Relaxed structures from a DFT study of interstitial H at the Si core of the basal 90° Shockley partial in SiC (P63mc)

They can include metastable forms and reference structures, such as a clean host or a free molecule. Learned potentials proposed many of the starting structures, and made any amorphous part.

The defect in the dipole's cell (C448HSi448, charge -1), relaxed in r2SCAN:
897
Lattice="19.5527 -20.1928 -1.5565 17.7566 20.1928 1.5522 0 0 12.3107" pbc="T T T"
Si 8.975 -2.387 -0.185
C 8.89 -5.504 -0.063
C 17.58 -17.965 -0.016
Si 19.37 -17.342 -0.011
C 19.456 -15.449 -0.012
Si 15.939 -14.795 -0.013
Si 21.243 -14.823 -0.012
C 15.971 -12.904 -0.012
C 21.284 -12.921 -0.014
Si 14.206 -12.275 -0.013
Si 19.513 -12.287 -0.013
Si 24.853 -12.309 -0.021
C 14.206 -10.401 -0.013
C 19.522 -10.395 -0.012
C 24.866 -10.4 -0.015
Si 12.43 -9.79 -0.015
Si 17.744 -9.764 -0.012
Si 23.085 -9.753 -0.013
Si 28.434 -9.763 -0.017
C 12.413 -7.916 -0.019
C 17.722 -7.871 -0.01
C 23.077 -7.844 -0.01
C 28.445 -7.838 -0.01
Si 8.884 -7.354 -0.035
Si 14.173 -7.282 -0.012
Si 19.492 -7.238 -0.009
Si 24.86 -7.195 -0.01
Si 30.236 -7.206 -0.019
C 14.131 -5.405 -0.009
C 19.438 -5.349 -0.007
C 24.831 -5.286 -0.004
C 30.263 -5.291 -0.023
Si 10.646 -4.887 -0.019
Si 5.409 -4.813 -0.022
Si 15.877 -4.747 -0.006
Si 21.205 -4.702 -0.008
Si 32.081 -4.689 -0.014
Si 26.621 -4.619 0.028
C 10.653 -3.056 -0.009
C 5.491 -2.926 -0.019
C 15.775 -2.856 0.002
C 21.086 -2.809 -0.008
C 32.165 -2.784 -0.019
Si 13.991 -2.254 0.004
Si 3.79 -2.238 0.01
Si 19.269 -2.196 -0.003
Si 24.639 -2.114 0.009
Si 30.374 -2.109 -0.034
C 13.784 -0.366 0.028
C 19.049 -0.311 0.003
C 36.012 -0.303 -0.009
C 26.565 -2.685 0.09
C 4.055 -0.346 0.07
Si 5.932 0.243 0.122
Si 11.992 0.228 0.071
Si 27.164 0.535 0.362
Si 9.406 0.204 1.201
C 8.072 -3.028 1.362
Si 25.077 0.533 1.411
C 8.968 2.095 1.413
C 20.232 -17.98 1.531
C 22.12 -15.466 1.528
C 16.808 -15.432 1.525
Si 23.92 -14.851 1.521
Si 18.584 -14.808 1.525
C 13.327 -12.881 1.527
C 18.624 -12.911 1.526
C 23.954 -12.94 1.52
Si 16.857 -12.28 1.525
Si 22.179 -12.294 1.524
C 11.55 -10.409 1.525
C 16.861 -10.397 1.526
C 22.192 -10.394 1.526
C 27.54 -10.413 1.521
Si 9.773 -9.808 1.523
Si 15.086 -9.775 1.526
Si 20.41 -9.76 1.527
Si 25.761 -9.754 1.524
C 9.766 -7.942 1.511
C 15.064 -7.892 1.525
C 20.393 -7.861 1.529
C 25.764 -7.834 1.528
Si 11.531 -7.325 1.525
Si 16.826 -7.255 1.529
Si 22.17 -7.222 1.53
Si 27.551 -7.19 1.532
C 6.257 -5.456 1.515
C 11.51 -5.464 1.529
C 16.774 -5.37 1.532
C 22.121 -5.33 1.532
C 27.56 -5.273 1.542
Si 8.03 -4.878 1.457
Si 13.243 -4.787 1.53
Si 18.53 -4.724 1.533
Si 23.896 -4.672 1.534
Si 29.386 -4.657 1.529
C 2.889 -2.871 1.54
C 13.168 -2.896 1.542
C 18.413 -2.832 1.537
C 23.777 -2.78 1.539
C 29.457 -2.761 1.529
Si 6.373 -2.359 1.526
Si 11.397 -2.311 1.526
Si 16.613 -2.216 1.543
Si 21.942 -2.173 1.537
Si 33.117 -2.174 1.524
C 1.345 -0.317 1.549
C 21.69 -0.291 1.537
C 33.361 -0.28 1.497
Si 19.894 0.328 1.545
Si 35.16 0.336 1.521
Si 29.924 0.392 1.519
C 3.354 2.194 1.55
C 19.724 2.222 1.545
Si 5.182 2.796 1.543
Si 10.753 2.757 1.515
Si 16.154 2.822 1.547
Si 21.471 2.865 1.544
Si 31.856 2.893 1.541
C 5.249 4.696 1.534
C 10.688 4.659 1.53
C 16.067 4.713 1.543
C 21.395 4.751 1.547
C 31.922 4.78 1.541
Si 7.057 5.308 1.508
Si 12.47 5.315 1.539
Si 17.839 5.355 1.544
Si 28.425 5.457 1.546
C 7.078 7.228 1.526
C 12.445 7.226 1.54
C 17.798 7.252 1.544
C 23.118 7.284 1.548
C 28.426 7.323 1.541
Si 10.656 7.854 1.537
Si 16.014 7.87 1.543
Si 21.342 7.887 1.545
Si 26.651 7.915 1.547
C 10.66 9.77 1.54
C 16.008 9.765 1.543
C 21.329 9.766 1.543
C 26.645 9.777 1.538
Si 14.23 10.403 1.542
Si 19.559 10.396 1.543
Si 24.868 10.382 1.54
C 14.253 12.309 1.544
C 19.572 12.288 1.544
C 24.867 12.251 1.535
Si 16.04 12.93 1.545
Si 21.348 12.898 1.541
C 16.097 14.824 1.547
C 21.39 14.781 1.542
Si 17.891 15.45 1.548
Si 16.255 17.995 1.549
Si 27.66 -2.095 1.601
C 11.155 -0.421 1.592
C 16.389 -0.33 1.561
Si 3.152 0.302 1.566
Si 14.571 0.285 1.584
C 14.381 2.178 1.551
C 30.084 2.288 1.554
C 24.909 2.388 1.555
Si 26.661 2.988 1.6
C 26.665 4.847 1.572
Si 23.147 5.403 1.553
C 18.005 17.346 1.553
C 28.157 -0.24 1.726
C 6.746 -0.523 1.758
C 8.278 -0.527 2.471
Si 8.809 -2.358 2.905
Si 8.883 -7.341 3.045
C 8.879 -5.48 3.019
Si 10.619 -4.832 3.049
C 24.414 -0.234 3.008
C 30.82 -0.249 3.01
Si 32.561 0.36 3.049
Si 7.942 2.719 2.971
C 7.955 4.641 3.025
C 17.575 -17.964 3.063
Si 19.366 -17.341 3.068
C 19.453 -15.448 3.065
Si 15.95 -14.781 3.065
Si 21.241 -14.822 3.065
C 15.979 -12.896 3.066
C 21.283 -12.92 3.063
Si 14.21 -12.275 3.067
Si 19.512 -12.287 3.065
Si 24.855 -12.312 3.057
C 14.208 -10.402 3.065
C 19.521 -10.395 3.066
C 24.868 -10.401 3.062
Si 12.433 -9.795 3.064
Si 17.743 -9.765 3.066
Si 23.086 -9.755 3.065
Si 28.435 -9.764 3.061
C 12.419 -7.926 3.059
C 17.721 -7.873 3.068
C 23.078 -7.846 3.068
C 28.446 -7.841 3.068
Si 14.175 -7.283 3.063
Si 19.492 -7.239 3.069
Si 24.861 -7.198 3.068
Si 30.236 -7.208 3.072
C 14.134 -5.406 3.064
C 19.437 -5.351 3.072
C 24.834 -5.291 3.069
C 30.267 -5.293 3.079
Si 5.41 -4.819 3.064
Si 15.876 -4.745 3.071
Si 21.204 -4.704 3.073
Si 32.088 -4.697 3.071
Si 26.626 -4.625 3.072
C 5.497 -2.941 3.072
C 10.576 -2.937 3.056
C 15.771 -2.852 3.079
C 21.083 -2.813 3.076
C 32.185 -2.803 3.075
C 26.577 -2.693 3.07
Si 3.785 -2.248 3.079
Si 13.981 -2.247 3.086
Si 19.269 -2.198 3.078
Si 24.683 -2.119 3.054
Si 30.412 -2.114 3.067
C 13.698 -0.366 3.141
C 3.973 -0.35 3.109
C 19.044 -0.314 3.076
C 36.001 -0.302 3.073
Si 5.766 0.24 3.145
Si 0.503 0.321 3.092
Si 17.248 0.311 3.088
Si 22.558 0.359 3.057
C 6.069 2.13 3.066
C 11.662 2.119 3.086
C 17.069 2.205 3.083
C 22.355 2.249 3.086
C 32.712 2.256 3.073
C 27.527 2.375 3.145
Si 2.487 2.83 3.091
Si 13.454 2.782 3.09
Si 18.826 2.843 3.082
Si 24.074 2.927 3.109
Si 34.485 2.87 3.074
Si 29.275 2.996 3.09
C 13.377 4.681 3.081
C 18.74 4.732 3.082
C 24.031 4.802 3.102
C 29.301 4.852 3.08
Si 9.759 5.279 3.064
Si 15.158 5.335 3.083
Si 20.502 5.374 3.085
Si 25.782 5.445 3.106
Si 31.07 5.436 3.08
C 9.759 7.207 3.074
C 15.122 7.239 3.082
C 20.463 7.264 3.083
C 25.769 7.313 3.089
Si 7.978 7.862 3.068
Si 13.334 7.86 3.081
Si 18.684 7.878 3.082
Si 23.994 7.902 3.087
Si 29.311 7.919 3.081
C 13.333 9.766 3.082
C 18.672 9.766 3.082
C 23.984 9.771 3.08
Si 11.554 10.418 3.08
Si 16.899 10.4 3.082
Si 22.212 10.39 3.081
C 11.572 12.34 3.082
C 16.919 12.298 3.083
C 22.217 12.271 3.08
Si 18.7 12.918 3.083
Si 23.991 12.868 3.073
Si 13.367 12.951 3.082
C 18.754 14.808 3.085
C 13.414 14.851 3.083
Si 20.539 15.427 3.084
Si 15.222 15.468 3.085
C 15.33 17.366 3.086
Si 18.911 17.979 3.093
Si 11.821 0.219 3.187
Si 27.873 0.557 3.437
Si 8.34 0.213 4.293
C 8.058 -3.007 4.496
Si 29.966 0.541 4.47
C 8.796 2.081 4.502
C 20.231 -17.978 4.605
Si 22.037 -17.359 4.609
C 22.119 -15.464 4.602
C 16.806 -15.433 4.604
Si 18.584 -14.809 4.606
Si 23.919 -14.849 4.596
C 13.326 -12.884 4.605
C 18.624 -12.912 4.605
C 23.954 -12.939 4.596
Si 16.858 -12.28 4.606
Si 22.179 -12.294 4.601
C 11.551 -10.409 4.603
C 16.861 -10.396 4.606
C 22.192 -10.395 4.604
C 27.54 -10.413 4.598
Si 9.774 -9.809 4.598
Si 15.086 -9.773 4.604
Si 20.411 -9.759 4.605
Si 25.761 -9.755 4.602
C 9.767 -7.945 4.584
C 15.064 -7.889 4.604
C 20.395 -7.859 4.607
C 25.763 -7.836 4.606
Si 11.53 -7.323 4.589
Si 16.826 -7.254 4.606
Si 22.173 -7.219 4.608
Si 27.549 -7.188 4.605
C 6.258 -5.462 4.597
C 11.508 -5.458 4.582
C 16.773 -5.37 4.61
C 22.129 -5.324 4.61
C 27.544 -5.27 4.611
Si 8.021 -4.869 4.556
Si 13.25 -4.798 4.604
Si 18.53 -4.724 4.611
Si 23.91 -4.659 4.61
Si 29.34 -4.61 4.604
C 2.892 -2.865 4.62
C 13.182 -2.918 4.614
C 18.413 -2.832 4.616
C 23.82 -2.763 4.611
C 29.343 -2.638 4.597
Si 11.416 -2.364 4.626
Si 6.377 -2.299 4.608
Si 16.615 -2.216 4.619
Si 21.967 -2.17 4.61
Si 33.124 -2.175 4.608
C 1.36 -0.317 4.639
C 16.404 -0.33 4.626
C 21.691 -0.29 4.585
C 33.361 -0.282 4.604
Si 14.596 0.287 4.641
Si 19.895 0.328 4.605
Si 35.157 0.337 4.615
Si 25.121 0.387 4.617
C 3.368 2.188 4.633
C 14.397 2.18 4.624
C 19.719 2.222 4.619
C 24.962 2.288 4.638
C 30.145 2.393 4.616
Si 10.684 2.684 4.599
Si 5.202 2.782 4.627
Si 16.162 2.824 4.622
Si 21.464 2.865 4.622
Si 31.892 2.937 4.614
C 10.655 4.619 4.61
C 5.256 4.686 4.615
C 16.072 4.714 4.621
C 21.392 4.753 4.622
C 26.663 4.841 4.645
C 31.943 4.811 4.617
Si 7.064 5.294 4.587
Si 12.453 5.295 4.616
Si 17.841 5.356 4.621
Si 23.143 5.412 4.632
Si 28.426 5.449 4.63
C 7.081 7.22 4.603
C 12.437 7.214 4.618
C 17.799 7.252 4.621
C 23.115 7.29 4.625
C 28.427 7.319 4.621
Si 10.654 7.854 4.614
Si 16.015 7.871 4.62
Si 21.341 7.889 4.623
Si 26.651 7.913 4.626
C 10.66 9.769 4.617
C 16.008 9.766 4.62
C 21.328 9.768 4.62
C 26.644 9.775 4.616
Si 14.23 10.405 4.62
Si 19.558 10.396 4.621
Si 24.869 10.384 4.617
C 14.252 12.311 4.622
C 19.572 12.287 4.621
C 24.868 12.255 4.612
Si 16.04 12.931 4.622
Si 21.347 12.897 4.62
C 16.096 14.825 4.624
C 21.389 14.779 4.621
Si 17.891 15.451 4.625
C 18.004 17.35 4.631
Si 16.252 17.995 4.628
Si 27.384 -2.079 4.667
C 6.594 -0.403 4.687
Si 3.179 0.298 4.666
Si 26.671 2.979 4.673
C 11.025 -0.535 4.837
C 26.897 -0.242 4.793
C 9.483 -0.555 5.513
Si 8.975 -2.387 5.97
C 17.58 -17.965 6.139
Si 19.369 -17.342 6.145
C 19.456 -15.449 6.144
Si 15.94 -14.794 6.143
Si 21.243 -14.823 6.143
C 15.972 -12.903 6.143
C 21.284 -12.921 6.141
Si 14.207 -12.273 6.143
Si 19.513 -12.287 6.143
Si 24.854 -12.31 6.135
C 14.206 -10.399 6.143
C 19.522 -10.395 6.143
C 24.866 -10.401 6.14
Si 12.43 -9.79 6.141
Si 17.744 -9.763 6.144
Si 23.085 -9.755 6.143
Si 28.434 -9.762 6.138
C 12.413 -7.916 6.136
C 17.722 -7.871 6.145
C 23.076 -7.848 6.146
C 28.444 -7.838 6.144
Si 8.884 -7.354 6.12
Si 14.173 -7.282 6.143
Si 19.493 -7.238 6.146
Si 24.859 -7.198 6.146
Si 30.234 -7.204 6.138
C 8.89 -5.504 6.092
C 14.131 -5.405 6.147
C 19.439 -5.349 6.149
C 30.26 -5.289 6.134
Si 10.646 -4.887 6.136
Si 5.409 -4.813 6.134
Si 15.877 -4.747 6.15
Si 21.208 -4.701 6.149
Si 32.077 -4.687 6.142
C 10.653 -3.056 6.146
C 5.491 -2.926 6.136
C 21.09 -2.808 6.148
C 32.16 -2.783 6.137
Si 30.36 -2.109 6.131
C 24.217 -0.255 6.091
C 36.011 -0.303 6.147
C 30.642 -0.215 6.074
Si 22.494 0.357 6.135
Si 32.491 0.37 6.121
C 11.689 2.121 6.142
Si 7.953 2.723 6.09
C 7.958 4.644 6.125
Si 9.76 5.282 6.144
Si 7.979 7.862 6.146
C 24.832 -5.296 6.15
Si 26.631 -4.642 6.167
C 15.775 -2.856 6.157
C 26.582 -2.753 6.199
Si 13.991 -2.254 6.159
Si 3.79 -2.238 6.165
Si 19.273 -2.195 6.152
Si 24.688 -2.09 6.201
C 13.784 -0.366 6.184
C 4.055 -0.346 6.225
C 19.054 -0.31 6.155
Si 11.992 0.228 6.226
Si 0.498 0.323 6.166
Si 17.243 0.311 6.168
C 6.099 2.14 6.183
C 17.067 2.204 6.164
C 22.338 2.252 6.156
C 32.7 2.257 6.152
C 27.531 2.385 6.213
Si 13.466 2.794 6.154
Si 18.826 2.841 6.161
Si 24.072 2.914 6.174
Si 34.48 2.868 6.156
Si 29.275 2.96 6.169
C 13.382 4.688 6.156
C 18.74 4.73 6.161
C 24.029 4.796 6.162
C 29.3 4.832 6.166
Si 15.161 5.338 6.157
Si 20.502 5.373 6.162
Si 25.781 5.438 6.181
Si 31.066 5.43 6.158
C 9.76 7.209 6.151
C 15.124 7.24 6.158
C 20.463 7.263 6.161
C 25.769 7.31 6.167
Si 13.335 7.859 6.156
Si 18.684 7.878 6.161
Si 23.994 7.901 6.164
Si 29.311 7.919 6.159
C 13.335 9.764 6.157
C 18.672 9.766 6.16
C 23.984 9.77 6.157
Si 11.556 10.414 6.158
Si 16.899 10.399 6.16
Si 22.212 10.389 6.159
C 11.576 12.33 6.161
C 16.919 12.298 6.161
C 22.218 12.27 6.157
Si 13.369 12.949 6.163
Si 18.7 12.919 6.161
Si 23.992 12.865 6.152
C 13.418 14.848 6.166
C 18.754 14.809 6.163
Si 20.539 15.43 6.162
Si 15.224 15.467 6.165
C 15.335 17.365 6.168
Si 18.913 17.98 6.173
Si 5.932 0.243 6.277
Si 27.169 0.579 6.502
Si 9.406 0.204 7.357
C 8.072 -3.028 7.518
Si 8.03 -4.878 7.612
Si 25.129 0.433 7.571
C 8.968 2.095 7.568
C 20.232 -17.98 7.687
C 22.12 -15.466 7.683
C 16.807 -15.431 7.681
Si 23.92 -14.851 7.676
Si 18.584 -14.808 7.681
C 13.327 -12.881 7.682
C 18.624 -12.911 7.681
C 23.954 -12.94 7.676
Si 16.858 -12.28 7.681
Si 22.179 -12.294 7.68
C 11.55 -10.41 7.681
C 16.861 -10.396 7.682
C 22.192 -10.395 7.682
C 27.541 -10.412 7.677
Si 9.773 -9.808 7.678
Si 15.086 -9.775 7.682
Si 20.41 -9.76 7.683
Si 25.761 -9.754 7.68
C 9.766 -7.943 7.666
C 15.065 -7.892 7.681
C 20.393 -7.861 7.685
C 25.763 -7.837 7.684
Si 11.531 -7.325 7.681
Si 16.827 -7.254 7.684
Si 22.171 -7.222 7.685
Si 27.551 -7.19 7.689
C 6.257 -5.456 7.67
C 11.51 -5.464 7.684
C 16.774 -5.37 7.688
C 22.123 -5.33 7.687
C 27.558 -5.28 7.699
Si 13.243 -4.787 7.685
Si 18.531 -4.723 7.688
Si 23.901 -4.668 7.688
Si 29.374 -4.642 7.684
C 2.889 -2.871 7.696
C 13.168 -2.896 7.697
C 18.414 -2.831 7.691
C 23.778 -2.781 7.695
C 29.427 -2.747 7.683
Si 6.373 -2.359 7.681
Si 11.397 -2.311 7.681
Si 16.614 -2.215 7.698
Si 21.952 -2.168 7.69
Si 33.112 -2.173 7.68
Si 27.571 -2.058 7.746
H 25.846 -1.108 7.651
C 11.155 -0.421 7.748
C 1.345 -0.317 7.704
C 16.391 -0.33 7.715
C 21.689 -0.286 7.692
C 33.36 -0.28 7.653
Si 3.152 0.302 7.722
Si 14.572 0.285 7.739
Si 19.896 0.329 7.699
Si 35.159 0.336 7.677
Si 29.916 0.399 7.672
C 3.353 2.194 7.705
C 14.382 2.178 7.706
C 19.721 2.223 7.7
C 30.086 2.296 7.708
C 24.905 2.354 7.716
Si 5.182 2.796 7.699
Si 10.753 2.757 7.67
Si 16.155 2.821 7.702
Si 21.467 2.868 7.698
Si 31.857 2.896 7.696
C 5.249 4.697 7.69
C 10.688 4.659 7.686
C 16.067 4.713 7.699
C 21.394 4.754 7.702
C 26.663 4.843 7.728
C 31.924 4.784 7.696
Si 7.057 5.308 7.663
Si 12.47 5.316 7.695
Si 17.839 5.355 7.699
Si 23.15 5.399 7.708
Si 28.423 5.455 7.701
C 7.078 7.228 7.681
C 12.445 7.226 7.696
C 17.798 7.252 7.699
C 23.119 7.282 7.703
C 28.426 7.323 7.697
Si 10.656 7.854 7.692
Si 16.014 7.87 7.698
Si 21.343 7.886 7.7
Si 26.65 7.913 7.703
C 10.66 9.77 7.696
C 16.007 9.765 7.699
C 21.329 9.766 7.698
C 26.644 9.777 7.693
Si 14.23 10.403 7.698
Si 19.559 10.396 7.698
Si 24.868 10.382 7.695
C 14.252 12.309 7.701
C 19.573 12.287 7.699
C 24.867 12.251 7.69
Si 16.04 12.93 7.701
Si 21.348 12.898 7.697
C 16.096 14.824 7.703
C 21.39 14.781 7.697
Si 17.891 15.45 7.703
C 18.005 17.346 7.709
Si 16.254 17.995 7.706
Si 26.646 2.976 7.751
C 6.746 -0.523 7.913
C 28.154 -0.218 7.876
C 8.278 -0.527 8.627
Si 8.809 -2.358 9.061
Si 7.942 2.719 9.127
C 17.575 -17.964 9.219
Si 19.365 -17.341 9.223
C 19.453 -15.448 9.221
Si 15.949 -14.782 9.22
Si 21.241 -14.822 9.22
C 15.978 -12.896 9.221
C 21.283 -12.921 9.219
Si 14.209 -12.277 9.222
Si 19.512 -12.287 9.221
Si 24.856 -12.311 9.213
C 14.208 -10.403 9.221
C 19.521 -10.395 9.222
C 24.868 -10.401 9.218
Si 12.433 -9.795 9.219
Si 17.743 -9.765 9.222
Si 23.086 -9.755 9.22
Si 28.434 -9.761 9.219
C 12.419 -7.926 9.214
C 17.721 -7.873 9.223
C 23.077 -7.847 9.223
C 28.444 -7.836 9.228
Si 8.883 -7.341 9.2
Si 14.175 -7.283 9.218
Si 19.492 -7.238 9.224
Si 24.86 -7.197 9.223
Si 30.234 -7.203 9.228
C 8.879 -5.48 9.175
C 14.134 -5.406 9.22
C 19.437 -5.35 9.227
C 24.834 -5.294 9.225
C 30.261 -5.288 9.235
Si 5.41 -4.819 9.22
Si 10.619 -4.832 9.204
Si 15.876 -4.745 9.226
Si 21.205 -4.703 9.225
Si 32.083 -4.694 9.226
Si 26.626 -4.629 9.235
C 5.497 -2.941 9.228
C 10.576 -2.937 9.212
C 15.771 -2.852 9.234
C 21.083 -2.812 9.227
C 32.177 -2.8 9.229
Si 3.785 -2.248 9.235
Si 13.982 -2.247 9.241
Si 19.269 -2.196 9.231
Si 24.706 -2.082 9.176
Si 30.394 -2.111 9.212
C 19.043 -0.313 9.231
C 36.001 -0.302 9.228
C 24.351 -0.205 9.197
C 30.815 -0.246 9.163
Si 0.503 0.321 9.247
Si 17.248 0.311 9.243
Si 22.542 0.371 9.22
Si 32.557 0.36 9.203
C 6.069 2.13 9.222
C 11.662 2.12 9.242
C 17.068 2.205 9.239
C 22.342 2.257 9.242
C 32.711 2.256 9.229
Si 2.487 2.83 9.247
Si 13.454 2.782 9.245
Si 18.825 2.843 9.237
Si 24.072 2.919 9.249
Si 34.483 2.871 9.229
Si 29.273 2.999 9.243
C 7.955 4.641 9.181
C 13.377 4.681 9.236
C 18.74 4.732 9.238
C 29.3 4.853 9.236
Si 9.759 5.279 9.22
Si 15.158 5.335 9.238
Si 20.501 5.374 9.239
Si 31.069 5.436 9.234
C 9.759 7.207 9.23
C 15.122 7.239 9.237
C 20.462 7.264 9.239
C 25.77 7.311 9.245
Si 7.979 7.863 9.224
Si 13.334 7.861 9.237
Si 18.684 7.878 9.238
Si 23.994 7.901 9.241
Si 29.31 7.918 9.236
C 13.333 9.767 9.237
C 18.672 9.766 9.237
C 23.984 9.77 9.235
Si 11.554 10.42 9.235
Si 16.899 10.4 9.237
Si 22.212 10.39 9.236
C 11.57 12.342 9.239
C 16.919 12.298 9.239
C 22.218 12.271 9.235
Si 18.7 12.918 9.238
Si 23.991 12.867 9.228
Si 13.366 12.953 9.238
C 18.754 14.808 9.241
C 13.412 14.852 9.239
Si 20.539 15.427 9.239
Si 15.22 15.468 9.241
C 15.327 17.366 9.242
Si 18.911 17.979 9.249
C 26.575 -2.724 9.258
C 13.699 -0.366 9.296
C 3.973 -0.35 9.264
Si 5.766 0.24 9.301
Si 11.822 0.219 9.343
C 27.526 2.382 9.301
C 24.029 4.8 9.259
Si 25.781 5.441 9.26
Si 27.866 0.565 9.586
Si 8.34 0.213 10.448
Si 29.962 0.538 10.621
C 9.767 -7.945 10.739
Si 11.53 -7.323 10.744
C 11.508 -5.458 10.737
Si 8.022 -4.869 10.711
C 8.058 -3.007 10.651
C 23.812 -2.758 10.749
C 21.677 -0.289 10.746
C 8.796 2.081 10.658
Si 7.064 5.294 10.743
C 20.231 -17.978 10.761
Si 22.037 -17.359 10.765
C 22.12 -15.464 10.758
C 16.805 -15.434 10.76
Si 18.583 -14.809 10.761
Si 23.919 -14.849 10.751
C 13.323 -12.889 10.761
C 18.624 -12.912 10.76
C 23.954 -12.939 10.752
Si 16.857 -12.28 10.761
Si 22.179 -12.294 10.757
C 11.551 -10.41 10.758
C 16.861 -10.396 10.761
C 22.192 -10.395 10.759
C 27.54 -10.413 10.754
Si 9.774 -9.809 10.753
Si 15.085 -9.774 10.76
Si 20.411 -9.759 10.76
Si 25.761 -9.753 10.758
C 15.064 -7.89 10.759
C 20.395 -7.859 10.762
C 25.762 -7.833 10.763
Si 16.826 -7.254 10.762
Si 22.173 -7.218 10.762
Si 27.547 -7.182 10.769
C 6.258 -5.462 10.752
C 16.773 -5.37 10.765
C 22.128 -5.323 10.764
C 27.54 -5.258 10.783
Si 13.25 -4.798 10.759
Si 18.53 -4.724 10.766
Si 23.908 -4.657 10.758
Si 29.338 -4.605 10.762
C 2.892 -2.865 10.775
C 13.182 -2.917 10.769
C 18.412 -2.832 10.77
C 29.338 -2.633 10.76
Si 11.416 -2.364 10.782
Si 6.377 -2.299 10.763
Si 16.614 -2.216 10.774
Si 21.958 -2.168 10.759
Si 33.123 -2.174 10.759
Si 27.375 -2.07 10.824
C 6.594 -0.403 10.842
C 1.36 -0.317 10.794
C 16.404 -0.33 10.781
C 33.36 -0.281 10.758
Si 3.179 0.298 10.821
Si 14.596 0.287 10.797
Si 19.888 0.328 10.764
Si 35.157 0.337 10.769
Si 25.098 0.392 10.762
C 3.368 2.188 10.789
C 14.397 2.18 10.779
C 19.716 2.222 10.776
C 24.955 2.293 10.795
C 30.14 2.391 10.773
Si 10.684 2.684 10.754
Si 5.202 2.782 10.782
Si 16.162 2.824 10.778
Si 21.46 2.868 10.775
Si 31.889 2.935 10.769
Si 26.666 2.973 10.828
C 10.655 4.619 10.765
C 5.256 4.686 10.77
C 16.072 4.715 10.776
C 21.391 4.755 10.78
C 26.662 4.836 10.804
C 31.941 4.809 10.772
Si 12.453 5.296 10.772
Si 17.841 5.357 10.777
Si 23.141 5.415 10.783
Si 28.425 5.447 10.784
C 7.081 7.22 10.759
C 12.436 7.215 10.773
C 17.799 7.253 10.777
C 23.114 7.292 10.78
C 28.427 7.317 10.778
Si 10.653 7.854 10.769
Si 16.015 7.871 10.775
Si 21.34 7.89 10.778
Si 26.651 7.912 10.78
C 10.659 9.771 10.773
C 16.008 9.766 10.776
C 21.327 9.768 10.775
C 26.644 9.775 10.771
Si 14.23 10.405 10.775
Si 19.558 10.397 10.776
Si 24.869 10.383 10.772
C 14.252 12.312 10.776
C 19.572 12.287 10.777
C 24.868 12.255 10.767
Si 16.04 12.931 10.777
Si 21.347 12.897 10.775
C 16.096 14.825 10.779
C 21.389 14.779 10.776
Si 17.891 15.451 10.78
C 18.004 17.35 10.786
Si 16.251 17.995 10.782
C 26.882 -0.234 10.943
C 11.025 -0.535 10.992
C 9.483 -0.555 11.668
C 30.643 -0.216 12.229
Si 7.953 2.723 12.245
C 24.229 -0.258 12.272
Si 0.498 0.323 12.321
Si 17.241 0.311 12.325
Si 22.486 0.351 12.29
Si 32.493 0.37 12.276
C 6.099 2.14 12.338
C 11.689 2.121 12.297
C 17.066 2.205 12.32
C 22.343 2.249 12.311
C 32.699 2.257 12.307
Si 13.466 2.794 12.309
Si 18.825 2.841 12.317
Si 24.065 2.935 12.313
Si 29.266 2.945 12.327
Si 34.48 2.867 12.311
C 7.958 4.644 12.28
C 13.382 4.688 12.311
C 18.74 4.73 12.317
C 24.026 4.806 12.317
C 29.293 4.82 12.322
Si 9.76 5.282 12.299
Si 15.161 5.338 12.313
Si 20.501 5.373 12.318
Si 25.782 5.441 12.335
Si 31.062 5.424 12.313
C 9.76 7.209 12.307
C 15.124 7.24 12.314
C 20.462 7.264 12.317
C 25.769 7.311 12.322
Si 7.978 7.863 12.301
Si 13.335 7.86 12.311
Si 18.684 7.878 12.316
Si 23.994 7.902 12.318
Si 29.31 7.919 12.314
C 13.335 9.765 12.312
C 18.672 9.766 12.315
C 23.984 9.77 12.312
Si 11.556 10.415 12.312
Si 16.899 10.4 12.315
Si 22.212 10.39 12.314
C 11.576 12.331 12.315
C 16.919 12.298 12.316
C 22.218 12.27 12.313
Si 13.369 12.95 12.317
Si 18.7 12.919 12.316
Si 23.992 12.865 12.308
C 13.418 14.848 12.319
C 18.754 14.809 12.318
Si 20.539 15.43 12.317
Si 15.223 15.467 12.319
C 15.334 17.365 12.322
Si 18.913 17.98 12.328
C 27.513 2.354 12.379
